Relaxed structures from a DFT study of these cases:
- the reaction C2H5O* + H2O → EtOH + OH* at a full inhibitor layer of ethanol (bound by EtOH + OH* → C2H5O* + H2O; 5.9 per nm²) on amorphous HfO2 with 6.7 OH per nm²
- H2O adsorbed on a full inhibitor layer of ethanol (bound by EtOH + OH* → C2H5O* + H2O; 5.9 per nm²) on amorphous HfO2 with 6.7 OH per nm²

They can include metastable forms and reference structures, such as a clean host or a free molecule. Learned potentials proposed many of the starting structures, and made any amorphous part.

A slab (C14H44Hf28O64), relaxed in r2SCAN+rVV10 with the first 49 atoms held:
150
Lattice="11.0452 0 0 -0.3012 10.8186 0 0 0 32.5" pbc="T T F"
H 3.936 6.808 6
O 4.147 7.473 6.655
H 0.503 1.544 7.021
H 2.618 3.776 7.005
O 1.034 0.885 7.479
O 1.971 3.436 7.627
H 6.892 8.544 7.691
O 1.544 9.102 7.869
O 9.528 8.735 8.066
Hf 3.057 7.979 8.209
H 4.377 10.627 8.22
O 2.018 6.307 8.3
O 4.565 9.685 8.312
O 6.901 8.257 8.61
Hf -0.088 9.996 8.559
O 10.165 4.413 8.75
Hf 2.333 1.742 8.914
O 4.261 1.958 8.916
Hf 1.026 4.792 8.981
H 6.879 6.044 8.958
O 9.872 0.572 9.287
O 6.962 5.309 9.578
O 7.571 2.533 9.751
Hf 8.725 8.243 9.782
O 1.72 0.124 9.932
Hf 5.617 9.168 10.042
O 1.548 3.061 10.13
Hf 8.717 4.309 10.109
O 3.958 7.954 10.117
Hf 5.618 2.347 10.356
O 9.403 6.454 10.389
O 10.53 9.066 10.431
O 5.564 0.263 10.567
Hf 8.797 1.012 10.78
O 7.66 9.826 10.836
O 0.983 5.385 10.872
O 5.046 4.194 10.951
O 6.887 7.56 10.973
O 9.74 2.813 11.216
Hf 6.206 5.764 11.69
O 1.466 8.172 11.661
Hf 0.733 10.249 11.7
Hf -0.152 6.857 11.828
Hf 0.517 3.438 11.92
O 7.726 4.499 11.956
O 4.279 2.079 12.061
O 6.846 1.814 12.203
Hf 3.387 7.977 12.179
O 5.192 9.052 12.168
O 9.974 0.187 12.259
O 1.007 1.497 12.353
O 4.175 6.126 12.356
Hf 5.185 0.304 12.643
O 10.274 5.042 12.587
O 2.784 10.183 12.578
Hf 4.033 3.954 12.808
O 9.409 8.123 12.788
Hf 7.383 8.659 12.759
O 2.065 4.02 13.153
O 6.792 6.857 13.449
O 6.719 10.447 13.482
Hf 7.469 3.165 13.592
O 5.786 4.302 13.62
O 0.443 9.919 13.726
O 0.396 6.881 13.892
Hf 10.784 1.077 13.988
O -0.06 3.163 14.21
O 8.856 1.764 14.284
O 3.074 8.09 14.274
O 4.5 0.003 14.557
Hf 10.198 5.165 14.565
Hf 10.138 8.615 14.732
O 3.833 2.772 14.849
Hf 2.239 10.105 14.758
O 8.262 4.708 14.852
O 7.947 8.775 14.901
O 6.499 1.857 14.975
H 5.71 4.907 14.996
Hf 7.909 0.162 15.131
O 1.55 1.227 15.087
Hf 1.854 3.356 15.114
H 4.693 7.917 15.115
O 3.202 5.213 15.159
Hf 1.892 6.788 15.356
O 9.623 10.548 15.394
Hf 7.397 6.695 15.483
O 9.48 6.853 15.547
O 5.445 8.014 15.744
O 0.73 5.055 15.805
O 1.002 8.636 15.843
Hf 4.825 1.461 15.94
O 5.81 5.342 15.912
H 5.524 8.97 15.889
O 6.552 0.014 16.728
O 3.08 10.792 16.707
Hf 4.147 4.877 16.988
O 2.504 3.46 17.175
O 2.863 6.627 17.223
O 5.186 2.955 17.401
H 10.756 3.546 17.381
O 7.511 6.952 17.447
H 7.206 2.515 17.493
H 1.907 1.054 17.626
H 2.97 8.608 17.725
C 2.495 0.159 17.812
H 0.289 1.933 17.839
H 1.497 10.133 17.844
H 6.78 4.161 17.932
H 9.841 5.591 17.876
H 6.447 9.101 17.866
H 8.66 10.253 17.859
C 6.469 3.119 18.035
H 9.211 7.955 18.034
C 6.5 10.189 17.989
C 0.266 2.984 18.132
C 2.87 7.645 18.229
C 1.655 3.57 18.331
C 8.502 7.193 18.399
H 0.728 7.72 18.426
C 7.861 10.583 18.53
H 1.553 4.63 18.59
H 8.238 0.846 18.653
O 4.772 5.408 18.746
C 9.279 5.935 18.747
H 5.708 10.486 18.682
H 3.752 7.502 18.851
C 3.246 0.293 19.12
H 3.922 1.153 19.09
H 10.757 3.059 19.071
H 8.598 5.14 19.06
C 1.609 7.598 19.061
H 2.165 3.066 19.16
H 8.039 7.604 19.311
H 3.529 10.216 19.339
C 6.399 2.723 19.493
H 5.684 7.081 19.495
H 8.039 10.114 19.5
H 6.174 1.661 19.61
H 9.987 6.125 19.558
H 1.529 6.648 19.593
C 5.46 6.044 19.781
H 1.613 8.402 19.801
H 2.542 0.45 19.942
H 6.433 5.554 19.922
H 7.354 2.922 19.986
H 5.621 3.297 19.997
H 3.716 6.525 20.966
C 4.67 6.005 21.076
H 4.459 4.973 21.366
H 5.231 6.481 21.883

A slab (C14H44Hf28O64), relaxed in r2SCAN+rVV10 with the first 49 atoms held:
150
Lattice="11.0452 0 0 -0.3012 10.8186 0 0 0 32.5" pbc="T T F"
H 3.936 6.808 6
O 4.147 7.473 6.655
H 0.503 1.544 7.021
H 2.618 3.776 7.005
O 1.034 0.885 7.479
O 1.971 3.436 7.627
H 6.892 8.544 7.691
O 1.544 9.102 7.869
O 9.528 8.735 8.066
Hf 3.057 7.979 8.209
H 4.377 10.627 8.22
O 2.018 6.307 8.3
O 4.565 9.685 8.312
O 6.901 8.257 8.61
Hf -0.088 9.996 8.559
O 10.165 4.413 8.75
Hf 2.333 1.742 8.914
O 4.261 1.958 8.916
Hf 1.026 4.792 8.981
H 6.879 6.044 8.958
O 9.872 0.572 9.287
O 6.962 5.309 9.578
O 7.571 2.533 9.751
Hf 8.725 8.243 9.782
O 1.72 0.124 9.932
Hf 5.617 9.168 10.042
O 1.548 3.061 10.13
Hf 8.717 4.309 10.109
O 3.958 7.954 10.117
Hf 5.618 2.347 10.356
O 9.403 6.454 10.389
O 10.53 9.066 10.431
O 5.564 0.263 10.567
Hf 8.797 1.012 10.78
O 7.66 9.826 10.836
O 0.983 5.385 10.872
O 5.046 4.194 10.951
O 6.887 7.56 10.973
O 9.74 2.813 11.216
Hf 6.206 5.764 11.69
O 1.466 8.172 11.661
Hf 0.733 10.249 11.7
Hf -0.152 6.857 11.828
Hf 0.517 3.438 11.92
O 7.726 4.499 11.956
O 4.279 2.079 12.061
O 6.846 1.814 12.203
Hf 3.387 7.977 12.179
O 5.192 9.052 12.168
O 9.971 0.185 12.26
O 1.005 1.494 12.349
O 4.174 6.124 12.353
Hf 5.178 0.301 12.644
O 10.273 5.041 12.581
O 2.786 10.184 12.575
Hf 4.033 3.962 12.803
O 9.409 8.124 12.788
Hf 7.383 8.66 12.76
O 2.07 4.002 13.153
O 6.792 6.856 13.447
O 6.713 10.446 13.486
Hf 7.47 3.16 13.591
O 5.785 4.296 13.615
O 0.444 9.919 13.727
O 0.4 6.879 13.887
Hf 10.784 1.077 13.986
O -0.062 3.161 14.202
O 8.856 1.761 14.284
O 3.075 8.092 14.273
O 4.492 0 14.564
Hf 10.195 5.16 14.559
Hf 10.138 8.612 14.731
O 8.26 4.705 14.843
Hf 2.233 10.105 14.767
O 3.848 2.791 14.916
O 7.945 8.772 14.903
O 6.503 1.857 14.981
H 5.72 4.892 14.985
Hf 7.911 0.16 15.132
O 1.549 1.234 15.085
Hf 1.855 3.358 15.121
O 3.208 5.219 15.137
H 4.692 7.9 15.115
Hf 1.896 6.783 15.35
O 9.624 10.545 15.393
Hf 7.398 6.68 15.478
O 9.48 6.848 15.535
O 5.443 7.995 15.745
O 0.727 5.052 15.79
O 1.003 8.632 15.844
O 5.822 5.318 15.906
H 5.527 8.951 15.883
Hf 4.838 1.442 15.956
O 6.561 0.01 16.738
O 3.052 10.806 16.715
Hf 4.153 4.856 16.975
H 7.737 2.839 17.194
O 2.441 3.535 17.194
O 2.875 6.604 17.216
O 7.545 6.941 17.442
O 5.054 2.885 17.485
H 1.924 1.094 17.712
H 2.973 8.586 17.708
C 2.477 0.158 17.832
H 6.533 9.074 17.822
H 1.442 10.163 17.822
H 7.284 4.401 17.87
H 9.221 8.055 17.883
H 8.679 10.35 17.903
H 9.851 5.643 18.007
C 6.523 10.158 17.983
H 0.678 2.922 18.069
C 7.37 3.338 18.095
H 0.953 4.664 18.073
C 1.444 3.697 18.213
C 2.899 7.623 18.217
C 8.539 7.32 18.346
C 6.036 2.771 18.524
H 0.768 7.709 18.459
C 7.847 10.617 18.563
H 8.159 0.879 18.707
O 4.853 5.42 18.692
H 5.702 10.382 18.67
H 6.132 1.714 18.79
C 9.36 6.145 18.845
H 3.8 7.493 18.816
H 8.108 3.209 18.891
C 3.25 0.165 19.135
C 1.658 7.561 19.075
H 3.957 0.998 19.161
H 8.074 7.823 19.208
H 3.505 10.055 19.27
H 5.658 3.296 19.406
H 8.727 5.423 19.361
H 5.766 7.093 19.439
H 10.127 6.487 19.542
H 8.031 10.138 19.527
C 2.039 3.597 19.599
H 1.582 6.592 19.573
H 2.792 4.373 19.749
C 5.563 6.05 19.716
H 2.511 2.629 19.762
H 6.544 5.569 19.82
H 1.679 8.34 19.841
H 2.567 0.278 19.981
H 1.254 3.733 20.346
C 4.814 5.982 21.035
H 3.842 6.475 20.96
H 4.645 4.944 21.33
H 5.389 6.473 21.824

A slab (C14H42Hf28O63), relaxed in r2SCAN+rVV10 with the first 49 atoms held:
147
Lattice="11.0452 0 0 -0.3012 10.8186 0 0 0 32.5" pbc="T T F"
H 3.936 6.808 6
O 4.147 7.473 6.655
H 0.503 1.544 7.021
H 2.618 3.776 7.005
O 1.034 0.885 7.479
O 1.971 3.436 7.627
H 6.892 8.544 7.691
O 1.544 9.102 7.869
O 9.528 8.735 8.066
Hf 3.057 7.979 8.209
H 4.377 10.627 8.22
O 2.018 6.307 8.3
O 4.565 9.685 8.312
O 6.901 8.257 8.61
Hf -0.088 9.996 8.559
O 10.165 4.413 8.75
Hf 2.333 1.742 8.914
O 4.261 1.958 8.916
Hf 1.026 4.792 8.981
H 6.879 6.044 8.958
O 9.872 0.572 9.287
O 6.962 5.309 9.578
O 7.571 2.533 9.751
Hf 8.725 8.243 9.782
O 1.72 0.124 9.932
Hf 5.617 9.168 10.042
O 1.548 3.061 10.13
Hf 8.717 4.309 10.109
O 3.958 7.954 10.117
Hf 5.618 2.347 10.356
O 9.403 6.454 10.389
O 10.53 9.066 10.431
O 5.564 0.263 10.567
Hf 8.797 1.012 10.78
O 7.66 9.826 10.836
O 0.983 5.385 10.872
O 5.046 4.194 10.951
O 6.887 7.56 10.973
O 9.74 2.813 11.216
Hf 6.206 5.764 11.69
O 1.466 8.172 11.661
Hf 0.733 10.249 11.7
Hf -0.152 6.857 11.828
Hf 0.517 3.438 11.92
O 7.726 4.499 11.956
O 4.279 2.079 12.061
O 6.846 1.814 12.203
Hf 3.387 7.977 12.179
O 5.192 9.052 12.168
O 9.969 0.187 12.262
O 4.171 6.123 12.349
O 1 1.495 12.358
Hf 5.177 0.304 12.645
O 10.274 5.038 12.58
O 2.785 10.197 12.566
Hf 4.034 3.955 12.816
O 9.401 8.114 12.819
Hf 7.37 8.657 12.766
O 2.062 4.018 13.154
O 6.772 6.86 13.463
O 6.724 10.446 13.48
Hf 7.458 3.156 13.586
O 5.791 4.322 13.623
O 0.442 9.916 13.729
O 0.41 6.863 13.884
Hf 10.775 1.071 13.991
O -0.061 3.158 14.204
O 3.017 8.115 14.243
O 8.847 1.761 14.312
O 4.492 0.023 14.553
Hf 10.251 5.147 14.558
Hf 10.157 8.617 14.75
Hf 2.255 10.092 14.749
O 3.83 2.768 14.827
O 6.477 1.858 14.931
O 8.296 4.711 14.853
H 5.627 5.109 14.946
O 7.884 8.721 14.942
Hf 7.879 0.161 15.143
O 1.532 1.226 15.096
Hf 1.865 3.34 15.115
O 3.209 5.21 15.148
Hf 1.919 6.8 15.334
Hf 7.52 6.628 15.429
O 9.592 10.522 15.385
O 9.554 6.836 15.583
O 0.76 5.041 15.806
O 0.987 8.63 15.849
Hf 4.827 1.465 15.942
O 5.754 5.548 15.853
O 3.074 10.807 16.707
O 6.571 0.185 16.777
Hf 4.155 4.916 16.972
O 2.541 3.465 17.174
O 2.879 6.659 17.209
O 5.239 3.041 17.32
H 7.262 2.624 17.42
O 7.432 6.928 17.394
H 10.796 3.638 17.456
H 1.883 1.063 17.607
H 2.958 8.631 17.744
H 6.418 9.143 17.691
C 2.48 0.176 17.803
H 0.294 1.996 17.847
H 1.488 10.145 17.839
H 6.809 4.256 17.901
H 9.795 5.66 17.926
H 8.63 10.278 17.919
C 6.514 3.206 17.969
H 9.085 8.013 17.994
C 6.465 10.207 17.952
C 0.308 3.037 18.173
C 2.846 7.661 18.23
C 1.719 3.576 18.349
C 8.394 7.237 18.363
H 0.699 7.727 18.357
H 1.655 4.633 18.632
H 5.647 10.418 18.647
C 7.803 10.548 18.583
O 4.765 5.431 18.743
H 8.169 0.799 18.789
C 9.205 6.02 18.771
H 3.706 7.511 18.88
C 1.558 7.599 19.019
C 3.221 0.325 19.115
H 3.901 1.182 19.081
H 10.829 3.095 19.13
H 8.547 5.215 19.108
H 2.231 3.044 19.159
H 7.892 7.655 19.248
C 6.426 2.767 19.414
H 3.499 10.249 19.351
H 6.195 1.703 19.489
H 1.463 6.644 19.538
H 7.945 10.006 19.519
H 9.892 6.268 19.585
H 5.612 7.096 19.58
C 5.406 6.044 19.818
H 1.537 8.396 19.768
H 2.512 0.496 19.93
H 7.376 2.945 19.926
H 5.643 3.327 19.926
H 6.386 5.572 19.973
H 3.615 6.44 20.961
C 4.577 5.939 21.085
H 4.382 4.892 21.328
H 5.099 6.397 21.928

A slab (C12H38Hf28O63), relaxed in r2SCAN+rVV10 with the first 49 atoms held:
141
Lattice="11.0452 0 0 -0.3012 10.8186 0 0 0 32.5" pbc="T T F"
H 3.936 6.808 6
O 4.147 7.473 6.655
H 0.503 1.544 7.021
H 2.618 3.776 7.005
O 1.034 0.885 7.479
O 1.971 3.436 7.627
H 6.892 8.544 7.691
O 1.544 9.102 7.869
O 9.528 8.735 8.066
Hf 3.057 7.979 8.209
H 4.377 10.627 8.22
O 2.018 6.307 8.3
O 4.565 9.685 8.312
O 6.901 8.257 8.61
Hf -0.088 9.996 8.559
O 10.165 4.413 8.75
Hf 2.333 1.742 8.914
O 4.261 1.958 8.916
Hf 1.026 4.792 8.981
H 6.879 6.044 8.958
O 9.872 0.572 9.287
O 6.962 5.309 9.578
O 7.571 2.533 9.751
Hf 8.725 8.243 9.782
O 1.72 0.124 9.932
Hf 5.617 9.168 10.042
O 1.548 3.061 10.13
Hf 8.717 4.309 10.109
O 3.958 7.954 10.117
Hf 5.618 2.347 10.356
O 9.403 6.454 10.389
O 10.53 9.066 10.431
O 5.564 0.263 10.567
Hf 8.797 1.012 10.78
O 7.66 9.826 10.836
O 0.983 5.385 10.872
O 5.046 4.194 10.951
O 6.887 7.56 10.973
O 9.74 2.813 11.216
Hf 6.206 5.764 11.69
O 1.466 8.172 11.661
Hf 0.733 10.249 11.7
Hf -0.152 6.857 11.828
Hf 0.517 3.438 11.92
O 7.726 4.499 11.956
O 4.279 2.079 12.061
O 6.846 1.814 12.203
Hf 3.387 7.977 12.179
O 5.192 9.052 12.168
O 9.968 0.186 12.263
O 4.171 6.125 12.35
O 0.999 1.495 12.358
Hf 5.17 0.304 12.645
O 10.278 5.04 12.587
O 2.785 10.199 12.565
Hf 4.033 3.954 12.817
O 9.402 8.11 12.818
Hf 7.372 8.666 12.761
O 2.06 4.022 13.153
O 6.765 6.868 13.463
O 6.72 10.45 13.481
Hf 7.463 3.155 13.584
O 5.796 4.324 13.613
O 0.442 9.917 13.731
O 0.406 6.868 13.893
Hf 10.777 1.072 13.995
O -0.059 3.16 14.211
O 3.019 8.117 14.241
O 8.849 1.759 14.311
O 4.489 0.024 14.557
Hf 10.257 5.15 14.567
O 3.835 2.77 14.801
O 8.302 4.712 14.845
Hf 10.159 8.615 14.75
Hf 2.254 10.092 14.753
O 6.482 1.863 14.938
H 5.649 5.082 14.925
O 7.892 8.728 14.925
Hf 7.875 0.165 15.144
O 1.534 1.232 15.096
Hf 1.874 3.346 15.115
O 3.221 5.213 15.143
Hf 1.929 6.799 15.337
Hf 7.518 6.635 15.407
O 9.592 10.522 15.389
O 9.551 6.841 15.611
O 0.773 5.04 15.806
O 5.775 5.528 15.831
Hf 4.821 1.475 15.939
O 0.994 8.632 15.851
O 3.361 0.002 16.713
O 6.542 0.178 16.767
Hf 4.191 4.925 16.966
O 2.598 3.466 17.164
O 2.893 6.655 17.21
H 7.312 2.672 17.298
O 5.279 3.047 17.302
O 7.254 7.008 17.357
H 5.955 9.052 17.446
H 1.848 1.058 17.62
H 0.234 2.288 17.694
C 2.452 0.169 17.803
H 10.918 4.025 17.769
H 7.97 7.444 17.823
H 2.931 8.609 17.805
H 8.362 9.664 17.784
C 6.231 10.039 17.831
H 1.462 10.136 17.813
C 6.574 3.202 17.91
H 6.846 4.262 17.902
C 0.397 3.209 18.263
C 2.816 7.624 18.259
H 0.665 7.667 18.319
C 1.877 3.517 18.406
C 7.591 9.978 18.496
H 5.472 10.342 18.557
O 4.798 5.419 18.741
H 1.997 4.516 18.842
H 8.177 0.137 18.891
H 3.658 7.461 18.931
C 1.503 7.527 19.004
C 3.178 0.285 19.127
H 3.89 1.116 19.113
H 2.352 2.808 19.091
H 6.326 1.6 19.333
C 6.554 2.667 19.324
H -0.039 3.062 19.255
H 7.583 9.261 19.321
H 3.423 10.188 19.364
H 1.4 6.556 19.494
H 5.644 7.066 19.613
H 7.526 2.814 19.801
C 5.453 6.005 19.824
H 1.451 8.302 19.774
H 2.463 0.47 19.934
H 5.796 3.188 19.911
H 6.441 5.538 19.944
H 3.674 6.342 21.004
C 4.644 5.85 21.1
H 4.466 4.794 21.314
H 5.172 6.29 21.949

A slab (C12H38Hf28O63), relaxed in r2SCAN+rVV10 with the first 49 atoms held:
141
Lattice="11.0452 0 0 -0.3012 10.8186 0 0 0 32.5" pbc="T T F"
H 3.936 6.808 6
O 4.146 7.474 6.655
H 0.503 1.544 7.021
H 2.618 3.776 7.005
O 1.034 0.885 7.479
O 1.971 3.436 7.627
H 6.892 8.544 7.691
O 1.544 9.102 7.87
O 9.528 8.735 8.066
Hf 3.057 7.979 8.209
H 4.377 10.627 8.22
O 2.018 6.307 8.3
O 4.565 9.685 8.312
O 6.901 8.256 8.61
Hf -0.088 9.996 8.558
O 10.165 4.413 8.75
Hf 2.333 1.742 8.914
O 4.261 1.958 8.916
Hf 1.026 4.792 8.981
H 6.879 6.044 8.958
O 9.872 0.572 9.287
O 6.962 5.309 9.578
O 7.57 2.533 9.751
Hf 8.725 8.243 9.782
O 1.72 0.124 9.932
Hf 5.617 9.168 10.042
O 1.548 3.061 10.13
Hf 8.717 4.309 10.109
O 3.958 7.954 10.117
Hf 5.618 2.347 10.356
O 9.403 6.454 10.39
O 10.53 9.066 10.431
O 5.564 0.263 10.567
Hf 8.797 1.012 10.78
O 7.66 9.826 10.836
O 0.983 5.385 10.872
O 5.046 4.194 10.951
O 6.887 7.56 10.973
O 9.74 2.813 11.216
Hf 6.206 5.764 11.69
O 1.466 8.172 11.661
Hf 0.732 10.249 11.7
Hf -0.152 6.857 11.828
Hf 0.517 3.438 11.92
O 7.726 4.499 11.956
O 4.279 2.08 12.061
O 6.846 1.814 12.203
Hf 3.387 7.977 12.179
O 5.192 9.052 12.168
O 9.968 0.186 12.262
O 4.17 6.124 12.348
O 0.999 1.495 12.357
Hf 5.174 0.305 12.645
O 10.278 5.04 12.586
O 2.785 10.198 12.565
Hf 4.031 3.955 12.81
O 9.403 8.112 12.819
Hf 7.372 8.665 12.763
O 2.06 4.018 13.154
O 6.765 6.868 13.467
O 6.717 10.449 13.488
Hf 7.468 3.156 13.585
O 5.796 4.321 13.6
O 0.443 9.918 13.731
O 0.408 6.867 13.89
Hf 10.775 1.071 13.993
O -0.062 3.158 14.207
O 3.02 8.118 14.244
O 8.847 1.756 14.312
O 4.484 0.037 14.556
Hf 10.25 5.149 14.567
O 3.841 2.787 14.813
O 8.3 4.71 14.846
Hf 10.157 8.618 14.753
Hf 2.255 10.094 14.752
O 6.481 1.871 14.941
H 5.676 5.051 14.886
O 7.894 8.733 14.923
O 1.535 1.235 15.094
Hf 1.869 3.343 15.112
O 3.22 5.224 15.133
Hf 7.875 0.164 15.152
Hf 1.918 6.804 15.335
Hf 7.523 6.658 15.419
O 9.594 10.525 15.386
O 9.556 6.842 15.603
O 0.772 5.035 15.802
O 5.785 5.499 15.799
Hf 4.821 1.477 15.944
O 0.996 8.634 15.851
O 3.357 0.003 16.714
O 6.53 0.183 16.765
Hf 4.2 4.926 16.922
O 2.615 3.462 17.156
O 2.881 6.633 17.215
H 7.308 2.651 17.259
O 5.279 3.054 17.322
O 7.228 7.067 17.335
H 5.891 9.07 17.443
H 1.845 1.06 17.623
H 0.237 2.353 17.748
H 8.312 9.536 17.721
C 2.446 0.167 17.802
H -0.068 4.101 17.83
H 6.485 6.676 17.808
H 2.912 8.585 17.822
C 6.217 10.04 17.83
H 1.452 10.137 17.806
C 6.593 3.181 17.897
H 6.881 4.234 17.896
C 0.44 3.269 18.313
C 2.783 7.597 18.267
H 0.628 7.667 18.28
C 1.933 3.527 18.417
C 7.591 9.918 18.448
O 4.941 5.54 18.637
H 5.487 10.37 18.575
H 8.235 0.069 18.822
H 2.096 4.519 18.858
H 3.61 7.43 18.958
C 1.451 7.502 18.979
C 3.169 0.27 19.129
H 3.888 1.096 19.121
H 2.402 2.798 19.084
H 6.369 1.561 19.305
C 6.607 2.626 19.303
H 0.024 3.135 19.315
H 7.578 9.201 19.27
H 1.321 6.524 19.446
H 3.409 10.17 19.361
H 7.594 2.756 19.753
H 1.391 8.263 19.763
H 2.454 0.456 19.934
H 5.874 3.144 19.923
C 5.375 5.934 19.906
H 5.526 7.024 19.93
H 6.356 5.482 20.109
H 3.419 6.015 20.818
H 4.226 4.449 20.968
C 4.383 5.53 20.981
H 4.749 5.814 21.97
